Relaxed structures from a DFT study of these cases:
- an O vacancy near the interface of amorphous Al2O3 on amorphous InGaZn4O7
- an O vacancy with 2 N in place of 2 O beside it near the interface of amorphous Al2O3 on amorphous InGaZn4O7

They can include metastable forms and reference structures, such as a clean host or a free molecule. Learned potentials proposed many of the starting structures, and made any amorphous part.

A periodic cell (Al52Ga11In11N2O152Zn44, charge +1, net moment 1 μB), relaxed in r2SCAN:
272
Lattice="11 0 0 0 11 0 0 0 25.5228" pbc="T T T"
O 2.169 0.331 0.049
Al 3.612 1.361 0.083
Zn 3.556 4.392 0.074
O 5.508 3.889 0.182
O 8.557 7.77 0.19
Zn 0.55 1.337 0.27
Al 10.693 4.576 0.367
Zn 2.223 6.996 0.429
Zn 5.078 8.653 0.424
Ga 6.634 0.526 0.532
Zn 10.51 7.915 0.46
O 6.993 9.755 0.614
In 7.568 5.821 0.682
O 3.194 8.859 0.819
Zn 8.608 2.341 1.457
O 2.979 5.602 1.462
O 6.01 7.201 1.451
O 3.939 1.904 1.73
O 10.404 1.581 1.872
O 6.846 1.403 2.143
O 7.733 4.007 2.098
O 0.864 7.608 2.073
In 7.742 8.456 2.146
O 10.847 4.486 2.154
In 5.664 3.211 2.306
Zn 4.457 6.516 2.4
Zn 1.344 5.707 2.621
O 8.723 6.618 2.577
Zn 2.337 8.904 2.675
Zn 10.703 10.917 2.837
O 9.526 9.378 2.979
Ga 3.035 0.973 3.083
O 1.659 10.697 3.078
Zn 0.326 2.808 3.201
O 4.866 4.88 3.366
Zn 10.479 7.691 3.539
O 3.777 7.894 3.642
In 8.938 4.844 3.668
O 6.938 9.557 3.689
Zn 6.319 0.558 3.81
O 2.152 2.472 3.807
O 4.412 10.968 3.772
Zn 5.196 9.009 4.449
O 5.347 2.478 4.494
O 1.916 5.469 4.491
Ga 8.651 10.03 4.633
O 10.201 3.411 4.737
In 3.402 3.873 4.714
O 10.271 0.19 4.809
O 0.923 8.364 4.798
Zn 5.691 5.834 4.874
O 9.929 6.329 5.089
Zn 2.589 7.304 5.116
Zn 1.078 10.375 5.22
O 7.628 0.449 5.341
O 7.518 5.06 5.259
Zn 4.38 0.759 5.624
O 6.348 7.446 5.619
In 0.348 4.884 5.83
Zn 9.42 1.635 5.864
Ga 8.13 6.895 5.935
O 8.927 8.681 5.86
O 2.532 0.473 6.097
O 4.619 4.725 6.136
In 6.44 3.326 6.182
O 4.931 9.836 6.202
In 10.779 8.052 6.633
O 1.794 3.673 6.778
O 3.304 7.691 6.86
Zn 6.583 10.83 6.872
Zn 1.507 1.729 7.024
O 8.191 2.531 7.071
O 5.429 1.511 7.179
O 0.979 9.627 7.168
Zn 3.015 9.704 7.24
Zn 5.355 8.19 7.264
O 0.548 6.274 7.529
O 10.689 1.505 7.561
O 8.662 6.874 7.752
Zn 4.657 5.155 8.034
O 6.233 4.068 8.23
Zn 2.382 6.843 8.283
O 6.657 9.642 8.373
Zn 0.029 10.781 8.408
Zn 9.631 2.849 8.491
Zn 4.103 1.186 8.621
O 5.597 6.803 8.606
Zn 6.785 2.247 8.689
Ga 1.934 3.864 8.655
Zn 7.29 5.685 8.735
O 3.906 10.276 8.897
O 2.501 2.155 9.039
Zn 10.282 5.8 9.011
In 8.2 8.548 9.115
O 8.808 4.565 9.242
O 3.124 5.129 9.232
O 9.978 9.421 9.295
O 0.349 3.991 9.53
O 8.327 2.042 9.922
O 1.221 10.815 9.946
O 5.526 1.395 10.017
O 2.328 7.678 9.955
Zn 5.725 10.326 10.062
O 7.6 7.142 10.521
Zn 5.609 7.344 10.463
In 2.862 9.627 10.628
Ga 8.309 3.725 10.789
O 10.488 6.529 10.829
In 1.657 1.533 10.953
Zn 10.659 9.981 11.06
Ga 1.091 7.292 11.215
O 7.378 10.355 11.183
Ga 8.445 0.801 11.294
O 6.588 3.872 11.337
Zn 3.501 5.17 11.268
O 4.814 8.953 11.273
O 10.28 0.908 11.475
Ga 5.363 2.474 11.467
Zn 0.293 4.499 11.492
O 3.17 0.346 11.912
Zn 8.993 7.267 11.947
O 3.85 3.386 11.961
O 4.98 6.221 11.993
O 1.183 8.959 11.975
O 9.517 3.949 12.1
O 1.766 5.767 12.204
O 0.994 2.824 12.383
O 9.422 9.115 12.572
Zn 6.467 5.261 12.719
O 8.297 1.654 12.989
Ga 10.167 2.127 13.037
Zn 4.719 7.922 12.971
Zn 7.614 9.695 13.004
O 5.542 1.47 13.085
Al 4.031 0.49 13.415
O 8.053 6.328 13.446
Zn 0.082 9.171 13.6
Zn 4.119 3.287 13.913
Al 1.668 6.406 13.889
O 3.016 7.55 13.922
Zn 8.928 4.625 13.977
O 0.096 7.248 13.952
O 0.1 0.85 14.123
O 6.389 8.399 14.056
Zn 1.522 2.195 14.192
O 7.016 3.978 14.21
Ga 6.982 2.014 14.303
O 10.356 3.419 14.448
O 4.233 9.938 14.373
O 3.27 1.61 14.492
O 7.124 10.754 14.699
Al 7.526 7.255 14.897
Al 2.898 8.897 15.021
O 1.361 9.703 15.097
N 4.312 4.634 15.281
Al 5.801 9.707 15.302
N 1.291 5.618 15.51
Al 0.305 0.032 15.629
Al 10.718 6.881 15.643
O 5.571 2.597 15.738
Al 6.216 4.438 15.788
O 8.97 7.874 15.752
O 8.139 1.819 15.886
Al 0.015 4.17 15.87
O 9.667 5.51 15.983
O 6.541 6.248 15.973
O 9.727 10.319 16.017
Al 8.192 0.113 16.051
O 1.651 3.119 16.056
Al 2.648 4.58 16.112
O 3.158 8.122 16.621
O 6.462 8.742 16.683
O 5.248 10.875 16.66
Al 4.953 1.57 17.02
O 0.212 8.039 17.022
Al 9.646 8.877 17.024
O 0.679 0.765 17.096
O 7.481 4.072 17.071
O 10.282 3.665 17.365
Al 1.695 2.048 17.476
Al 7.813 2.401 17.536
Al 8.901 5.021 17.572
Al 6.54 7.209 17.639
Al 3.543 6.624 17.668
O 3.357 1.485 17.819
O 3.043 4.892 17.801
Al 1.757 8.558 17.787
O 7.684 10.937 17.77
Al 6.104 10.047 18.034
O 6.138 2.222 18.265
O 7.96 6.435 18.332
O 5.114 6.399 18.374
O 9.05 1.885 18.749
O 2.372 7.244 18.74
O 9.48 9.433 18.687
O 2.11 10.015 18.692
O 1.317 2.977 18.91
Al 10.388 3.15 19.074
O 5.977 8.642 19.093
Al 8.996 0.16 19.214
Al 3.312 0.258 19.15
O 9.245 4.532 19.324
O 5.058 10.986 19.341
Al 2.552 4.256 19.462
Al 5.739 3.111 19.719
O 3.965 3.188 20.033
O 6.487 4.696 20.053
O 1.145 5.295 20.096
Al 8.182 5.624 20.141
Al 5.231 5.925 20.122
Al 9.945 8.543 20.114
O 0.675 8.396 20.177
O 10.663 0.234 20.256
Al 1.979 6.988 20.426
Al 1.154 10.132 20.394
O 9.126 7.108 20.461
O 7.778 10.927 20.542
O 3.574 5.618 20.599
Al 5.054 8.64 20.612
O 2.462 0.355 20.714
Al 6.082 0.353 20.85
O 10.666 2.949 20.892
O 3.303 8.363 21.016
O 5.858 2.072 21.124
O 5.854 7.139 21.236
Al 0.618 4.311 21.44
Al 10.777 1.385 21.691
O 9.499 9.238 21.683
O 5.361 9.969 21.699
Al 4.196 2.673 21.823
O 2.267 3.737 22.046
O 8.408 5.546 22.05
O 1.848 6.632 22.183
Al 8.983 7.29 22.224
Al 8.392 10.538 22.245
O 0.936 10.09 22.337
Al 2.368 0.303 22.539
O 9.253 1.164 22.548
Al 3.304 5.343 22.546
O 3.96 1.148 22.712
O 4.737 4.109 22.791
Al 2.986 8.089 22.801
O 1.109 1.611 22.927
O 6.844 0.359 23.019
O 10.818 4.756 22.968
Al 5.972 7.226 23.14
O 7.617 7.948 23.054
O 4.211 6.836 23.188
O 10.442 7.49 23.246
O 7.554 3.385 23.412
Al 8.973 4.568 23.361
Al 10.598 9.322 23.377
Al 5.08 10.59 23.408
O 3.249 9.869 23.506
Al 7.917 1.677 23.595
Al 0.822 6.354 23.687
Al 1.661 3.249 23.797
O 8.95 9.976 23.918
Al 6.037 4.215 24.017
O 2.28 5.077 24.101
O 5.738 8.884 24.134
O 6.533 5.878 24.239
O 1.942 7.872 24.259
Al 7.693 8.918 24.59
O 3.057 2.733 24.748
Al 2.112 9.589 25.047
O 5.043 0.444 25.094
O 0.418 3.152 25.135
O 9.082 4.722 25.145
O 0.289 9.547 25.081
O 8.022 1.494 25.319
O 0.33 6.148 25.431

A periodic cell (Al52Ga11In11N2O152Zn44, charge +2), relaxed in r2SCAN:
272
Lattice="11 0 0 0 11 0 0 0 25.5228" pbc="T T T"
Al 3.638 1.351 0.053
Zn 3.571 4.396 0.075
Zn 0.573 1.332 0.234
O 5.532 3.915 0.185
O 8.554 7.721 0.184
Al 10.69 4.568 0.365
Zn 2.24 6.981 0.41
Zn 5.091 8.642 0.406
Ga 6.66 0.493 0.536
Zn 10.508 7.887 0.464
O 7.006 9.72 0.609
In 7.548 5.794 0.682
O 3.211 8.841 0.81
O 6.016 7.186 1.442
Zn 8.63 2.32 1.455
O 2.99 5.597 1.457
O 3.945 1.889 1.713
O 10.434 1.562 1.852
O 6.871 1.375 2.141
O 7.752 3.985 2.098
O 0.876 7.596 2.095
In 7.744 8.435 2.143
O 10.849 4.465 2.159
In 5.695 3.188 2.284
Zn 4.464 6.514 2.388
Zn 1.348 5.693 2.59
O 8.72 6.605 2.593
Zn 2.359 8.895 2.645
Zn 10.718 10.892 2.798
O 9.539 9.365 2.966
O 1.675 10.684 3.045
Ga 3.052 0.956 3.057
Zn 0.341 2.777 3.186
O 4.894 4.874 3.331
Zn 10.482 7.677 3.521
O 3.8 7.901 3.625
In 8.951 4.821 3.657
O 6.954 9.566 3.68
Zn 6.328 0.58 3.826
O 2.162 2.429 3.833
O 4.415 10.965 3.793
O 5.413 2.481 4.434
Zn 5.226 8.994 4.439
O 1.954 5.464 4.453
Ga 8.666 10.017 4.611
O 10.208 3.374 4.734
In 3.442 3.857 4.653
O 10.303 0.168 4.802
Zn 5.749 5.79 4.829
O 0.951 8.39 4.823
O 9.956 6.325 5.066
Zn 2.62 7.292 5.078
Zn 1.077 10.346 5.18
O 7.673 0.447 5.339
O 7.564 5.024 5.286
Zn 4.359 0.651 5.644
O 6.376 7.411 5.579
In 0.383 4.856 5.758
O 8.94 8.666 5.839
Zn 9.434 1.596 5.873
Ga 8.151 6.884 5.922
O 2.5 0.322 6.134
O 4.655 4.691 6.088
In 6.453 3.278 6.167
O 4.994 9.804 6.213
In 10.796 8.005 6.579
O 1.837 3.622 6.684
O 3.308 7.719 6.822
Zn 1.517 1.706 6.903
Zn 6.643 10.794 6.872
O 5.445 1.481 7.093
O 8.195 2.462 7.124
Zn 5.396 8.163 7.222
Zn 2.963 9.649 7.302
O 0.595 6.216 7.434
O 0.884 9.528 7.42
O 10.741 1.523 7.564
O 8.715 6.889 7.755
Zn 4.683 5.151 7.955
O 6.241 4.046 8.224
Zn 2.364 6.859 8.219
O 6.742 9.584 8.368
Zn 9.693 2.876 8.464
Ga 1.965 3.858 8.536
O 5.601 6.777 8.545
Zn 4.211 1.211 8.563
Zn 0.127 10.867 8.557
Zn 6.929 2.297 8.711
Zn 7.298 5.654 8.768
Zn 10.259 5.765 8.898
O 3.835 10.334 8.935
O 2.591 2.176 8.964
O 3.121 5.152 9.113
O 8.811 4.488 9.227
In 8.304 8.491 9.184
O 0.41 4.058 9.459
O 9.549 10.134 9.571
O 2.4 7.703 9.9
O 5.676 1.391 9.954
Zn 5.653 10.218 9.989
O 8.554 2.048 10.054
O 1.135 10.997 10.245
O 10.401 7.13 10.273
Zn 5.55 7.312 10.394
O 7.538 7.026 10.459
Ga 8.514 0.324 10.647
In 2.829 9.642 10.695
Ga 8.401 3.753 10.91
In 2.102 1.727 10.983
Ga 1.049 7.274 11.02
Zn 3.485 5.218 11.077
O 4.752 8.877 11.217
O 7.236 10.173 11.154
Zn 10.737 9.938 11.263
Ga 5.412 2.469 11.399
O 6.64 3.865 11.385
Zn 0.379 4.409 11.407
O 3.741 3.307 11.638
O 9.551 4.885 11.818
Zn 8.98 6.892 11.802
O 3.393 0.369 11.876
O 4.928 6.16 11.934
O 1.136 8.835 11.985
O 9.618 0.29 12.134
O 1.672 5.796 12.091
O 0.624 2.628 12.16
O 9.384 8.565 12.733
Zn 6.422 5.285 12.76
Zn 4.745 7.893 12.933
Zn 7.738 9.582 12.934
Ga 10.11 1.791 12.991
O 5.634 1.571 13.087
O 8.536 2.775 13.182
Al 4.043 0.694 13.462
Zn 4.033 3.682 13.694
O 7.985 6.107 13.666
O 3.003 7.761 13.74
Zn 0.051 8.732 13.658
Zn 9.282 4.667 13.758
Al 2.025 6.303 13.859
O 6.34 8.348 14.021
O 3.143 1.987 14.193
Ga 6.989 2.369 14.155
Zn 1.396 2.733 14.22
O 6.057 4.018 14.296
O 4.156 10.154 14.399
O 10.992 1.41 14.499
O 10.948 4.172 14.475
O 7.134 10.674 14.475
O 0.514 6.98 14.566
N 3.064 5.045 14.741
O 1.246 9.866 14.722
Al 7.462 7.273 14.92
Al 2.788 9.045 14.908
Al 5.734 9.784 15.189
Al 0.288 0.081 15.551
Al 8.079 0.159 15.835
O 7.743 1.86 15.827
N 4.1 5.703 15.781
O 9.672 10.442 15.783
O 8.877 7.912 15.897
Al 5.841 4.746 15.985
Al 10.523 7.149 15.987
Al 10.914 4.022 16.201
O 6.656 6.364 16.154
O 1.561 3.224 16.339
O 4.722 3.215 16.391
Al 3.166 4.115 16.373
O 2.883 8.331 16.509
O 5.422 0.179 16.554
O 5.96 8.759 16.619
O 10.152 5.605 16.713
O 7.414 4.192 16.921
O 0.793 0.556 17.091
O 0.064 8.402 17.111
Al 9.38 9.272 17.115
O 9.866 3.124 17.229
Al 4.953 1.713 17.261
Al 3.441 6.537 17.392
O 7.807 10.406 17.421
Al 8.032 2.6 17.474
Al 1.606 1.938 17.608
Al 8.607 5.29 17.629
Al 6.348 7.361 17.72
Al 1.71 8.663 17.825
Al 6.058 10.08 17.895
O 3.3 1.476 17.956
O 2.902 4.793 17.963
O 6.33 2.27 18.303
O 4.966 6.438 18.359
O 7.753 6.564 18.515
O 2.309 7.208 18.595
O 2.156 10.023 18.84
O 8.934 1.757 18.89
O 9.576 9.556 18.86
O 1.096 2.909 18.98
Al 10.228 3.077 19.129
O 5.984 8.715 19.059
O 9.099 4.512 19.199
O 5.123 0.067 19.255
Al 3.341 0.256 19.256
Al 9.188 0.163 19.524
Al 2.489 4.196 19.574
Al 5.792 3.094 19.753
O 3.982 3.118 20.09
O 6.441 4.701 20.072
O 1.076 5.296 20.091
Al 5.156 5.915 20.061
Al 10.025 8.486 20.143
Al 8.12 5.639 20.2
O 0.741 8.388 20.216
Al 2.003 6.954 20.34
O 10.788 0.31 20.408
O 9.259 7.018 20.481
Al 1.239 10.108 20.511
O 3.528 5.579 20.61
Al 5.069 8.621 20.583
O 7.814 10.868 20.614
Al 6.128 0.32 20.798
O 2.542 0.352 20.831
O 10.499 3.025 20.978
O 3.327 8.333 20.969
O 5.92 2.029 21.15
O 5.858 7.117 21.176
Al 0.528 4.376 21.46
O 9.555 9.217 21.698
O 5.355 9.981 21.65
Al 10.78 1.473 21.792
Al 4.287 2.609 21.853
O 2.17 3.77 22.021
O 8.364 5.545 22.06
O 1.838 6.637 22.153
Al 9.02 7.281 22.233
Al 8.404 10.472 22.32
O 1.01 10.034 22.424
Al 3.279 5.334 22.518
Al 2.405 0.299 22.632
O 9.258 1.127 22.6
O 4.004 1.143 22.803
O 4.718 4.082 22.795
Al 2.981 8.069 22.761
O 1.129 1.614 22.974
O 10.769 4.811 23.001
O 7.624 7.969 22.997
O 6.867 0.298 23.08
O 4.218 6.819 23.147
Al 5.978 7.21 23.098
O 10.441 7.48 23.294
O 7.54 3.369 23.413
Al 8.94 4.574 23.38
Al 10.636 9.296 23.422
Al 5.112 10.558 23.408
O 3.307 9.83 23.507
Al 7.907 1.66 23.609
Al 0.831 6.352 23.687
Al 1.679 3.268 23.797
Al 6.03 4.218 24.006
O 8.986 9.924 23.962
O 2.285 5.079 24.091
O 5.761 8.85 24.12
O 6.551 5.876 24.204
O 1.958 7.854 24.246
Al 7.698 8.874 24.59
O 3.069 2.747 24.759
Al 2.138 9.561 25.032
O 5.063 0.402 25.118
O 0.426 3.156 25.126
O 0.316 9.516 25.13
O 9.07 4.706 25.161
O 8.036 1.481 25.328
O 0.349 6.135 25.448
O 2.191 0.324 25.49

A periodic cell (Al52Ga11In11N2O152Zn44, charge +1, net moment 1 μB), relaxed in r2SCAN:
272
Lattice="11 0 0 0 11 0 0 0 25.5228" pbc="T T T"
Al 3.611 1.357 0.048
Zn 3.525 4.389 0.051
Zn 0.549 1.356 0.218
O 5.492 3.92 0.182
O 8.538 7.751 0.164
Al 10.662 4.584 0.341
Zn 2.214 6.999 0.409
Zn 10.491 7.918 0.439
Zn 5.073 8.643 0.385
Ga 6.625 0.497 0.517
O 6.974 9.723 0.58
In 7.541 5.816 0.68
O 3.192 8.864 0.789
Zn 8.604 2.302 1.419
O 2.977 5.609 1.436
O 5.999 7.2 1.429
O 3.944 1.881 1.703
O 10.416 1.566 1.842
O 6.862 1.37 2.118
O 7.753 3.984 2.074
O 10.846 4.477 2.136
O 0.876 7.613 2.087
In 7.741 8.462 2.126
In 5.694 3.204 2.286
Zn 4.449 6.523 2.387
Zn 1.347 5.7 2.591
O 8.688 6.608 2.566
Zn 2.366 8.916 2.641
Zn 10.73 10.909 2.821
O 9.545 9.373 2.964
Ga 3.06 0.969 3.071
O 1.683 10.698 3.053
Zn 0.34 2.787 3.171
O 4.866 4.889 3.336
Zn 10.493 7.695 3.527
In 8.951 4.825 3.639
O 3.808 7.927 3.623
O 6.964 9.595 3.669
O 2.17 2.45 3.821
O 4.417 10.998 3.837
Zn 6.33 0.636 3.861
O 5.503 2.525 4.397
O 1.964 5.485 4.452
Zn 5.27 8.976 4.454
Ga 8.665 10.022 4.618
O 10.216 3.382 4.715
In 3.437 3.86 4.693
O 10.309 0.169 4.813
Zn 5.757 5.76 4.833
O 0.946 8.396 4.839
O 9.966 6.325 5.042
Zn 2.626 7.324 5.083
Zn 1.059 10.343 5.241
O 7.581 5.02 5.282
O 7.699 0.461 5.358
O 6.372 7.39 5.575
Zn 4.335 0.546 5.714
In 0.393 4.844 5.749
O 8.933 8.656 5.837
Zn 9.464 1.592 5.921
Ga 8.147 6.866 5.926
O 4.676 4.673 6.117
O 2.487 0.263 6.212
In 6.482 3.256 6.192
O 5.104 9.78 6.23
In 10.786 7.972 6.589
O 1.864 3.613 6.66
O 3.3 7.768 6.833
Zn 6.692 10.808 6.915
Zn 1.565 1.684 7.022
O 5.451 1.479 7.05
O 8.247 2.498 7.159
Zn 5.385 8.15 7.237
O 0.613 6.193 7.426
O 0.813 9.529 7.445
Zn 2.871 9.632 7.471
O 10.753 1.508 7.603
O 8.748 6.862 7.752
Zn 4.725 5.141 7.993
O 6.285 4.048 8.244
Zn 2.393 6.835 8.221
O 6.833 9.634 8.437
Ga 2.015 3.881 8.518
Zn 4.281 1.237 8.571
Zn 9.751 2.881 8.561
O 5.627 6.785 8.561
Zn 0.099 10.862 8.627
Zn 7.051 2.346 8.789
O 2.604 2.163 8.886
Zn 7.335 5.627 8.879
Zn 10.263 5.734 8.902
O 3.886 10.37 8.996
O 3.147 5.178 9.133
In 8.406 8.503 9.169
O 0.434 4.044 9.416
O 8.835 4.472 9.4
O 9.597 10.137 9.718
O 2.391 7.867 9.8
O 5.738 1.397 9.938
Zn 5.764 10.243 10.045
O 8.62 2.025 10.099
O 10.443 7.172 10.204
O 1.221 0.017 10.26
Zn 5.561 7.308 10.414
O 7.561 7.083 10.451
Ga 8.601 0.349 10.833
In 2.898 9.698 10.788
In 2.164 1.759 10.969
Ga 1.109 7.318 10.954
Ga 8.476 3.675 11.137
Zn 3.514 5.143 11.211
O 4.803 8.9 11.259
O 7.251 10.282 11.337
Ga 5.444 2.503 11.365
O 6.655 3.912 11.387
Zn 0.406 4.466 11.367
Zn 10.871 10.02 11.388
O 3.735 3.204 11.452
Zn 9.037 6.928 11.717
O 9.609 4.984 11.925
O 1.727 5.841 11.955
O 4.999 6.15 11.973
O 1.204 8.812 12.032
O 0.665 2.683 12.11
O 3.278 0.416 12.151
O 9.772 0.311 12.268
Zn 6.521 5.277 12.809
O 9.407 8.495 12.793
O 8.526 2.588 12.86
O 5.695 1.578 13.018
Zn 4.818 7.901 12.96
Zn 7.793 9.531 13.039
Ga 10.229 1.9 13.113
Al 4.236 0.599 13.597
Zn 0.092 8.504 13.684
O 7.939 6.109 13.849
O 3.096 7.593 13.818
N 2.719 4.332 13.925
Zn 9.694 5.32 13.889
Al 2.139 6.105 13.944
Ga 7.174 2.235 14.044
Zn 1.468 2.877 14.101
Zn 4.36 3.416 14.137
O 6.386 8.344 14.11
O 0.364 6.619 14.335
O 0.368 1.244 14.391
O 6.268 3.892 14.381
O 4.281 9.974 14.351
O 10.526 3.708 14.453
O 7.199 10.704 14.571
O 1.281 9.613 14.797
Al 2.907 8.938 14.932
O 3.923 1.651 14.974
Al 7.362 7.218 15.115
Al 5.823 9.764 15.271
Al 0.335 10.92 15.511
O 7.92 1.868 15.736
O 9.669 10.205 15.836
Al 8.151 0.137 15.98
N 2.34 5.95 15.957
Al 6.162 4.578 16.072
O 6.161 6.337 16.112
Al 0.601 6.58 16.139
Al 10.764 3.72 16.163
O 1.484 3.135 16.321
O 4.558 3.727 16.302
O 8.771 7.421 16.259
Al 2.839 4.269 16.493
O 5.362 0.092 16.57
O 3.176 8.503 16.615
Al 4.668 1.756 16.712
O 10.435 5.388 16.724
O 6.468 8.863 16.671
O 7.737 4.301 16.829
O 0.346 8.155 16.983
Al 9.673 8.791 16.965
O 0.786 0.418 17.069
O 9.919 2.78 17.3
Al 8.021 2.587 17.465
Al 8.788 5.592 17.531
Al 3.288 6.511 17.539
Al 1.505 1.864 17.615
O 7.763 0.017 17.721
O 3.258 1.54 17.837
Al 6.259 7.443 17.778
Al 1.883 8.796 17.804
O 6.133 2.464 17.904
Al 6.093 10.277 17.997
O 2.999 4.747 18.15
O 4.861 6.527 18.395
O 7.621 6.551 18.507
O 9.498 9.437 18.623
O 2.243 7.302 18.651
O 2.235 10.121 18.862
O 1.069 2.875 19.003
O 5.822 8.814 19.014
O 8.691 1.964 19.11
O 9.214 4.665 19.081
Al 8.938 0.181 19.22
Al 10.158 3.1 19.153
O 5.145 0.224 19.331
Al 3.38 0.443 19.264
Al 5.72 3.015 19.548
Al 2.462 4.137 19.714
O 6.386 4.639 19.954
Al 5.123 5.872 20.045
O 3.938 2.997 20.105
O 1.037 5.342 20.087
Al 8.09 5.628 20.106
Al 9.952 8.56 20.066
O 10.655 0.307 20.238
O 0.673 8.476 20.186
Al 1.89 7.016 20.363
O 9.202 7.067 20.403
Al 1.174 10.2 20.433
O 7.769 10.77 20.532
Al 4.976 8.617 20.562
O 3.527 5.522 20.66
O 2.453 0.467 20.795
Al 6.137 0.332 20.895
O 10.446 3.066 20.98
O 3.256 8.326 20.98
O 6.007 2.085 21.053
O 5.81 7.116 21.133
Al 0.44 4.437 21.447
O 5.291 9.954 21.642
Al 10.731 1.457 21.681
O 9.518 9.214 21.659
Al 4.421 2.592 21.82
O 2.078 3.828 21.969
O 8.34 5.548 21.976
O 1.789 6.662 22.156
Al 8.993 7.304 22.161
Al 8.397 10.492 22.227
O 0.925 10.127 22.361
O 9.225 1.129 22.531
Al 3.243 5.328 22.505
Al 2.36 0.351 22.58
O 4.021 1.135 22.733
O 4.696 4.065 22.802
Al 2.949 8.067 22.762
O 6.813 0.342 22.937
O 1.076 1.648 22.922
O 10.707 4.866 22.997
O 7.598 7.946 22.974
O 4.19 6.819 23.144
Al 5.952 7.206 23.059
Al 8.88 4.617 23.35
O 10.403 7.509 23.259
O 7.51 3.383 23.399
Al 10.59 9.329 23.369
Al 5.053 10.55 23.378
Al 7.884 1.668 23.547
O 3.237 9.857 23.481
Al 1.638 3.268 23.747
Al 0.781 6.374 23.677
O 8.924 9.953 23.9
Al 6.004 4.222 24.014
O 2.249 5.074 24.072
O 5.731 8.863 24.088
O 6.54 5.877 24.18
O 1.925 7.869 24.244
Al 7.672 8.877 24.549
O 3.028 2.733 24.724
Al 2.1 9.584 25.016
O 5.036 0.416 25.076
O 0.393 3.173 25.096
O 9.039 4.73 25.138
O 0.275 9.546 25.081
O 7.991 1.472 25.271
O 0.317 6.159 25.437
O 2.16 0.336 25.5
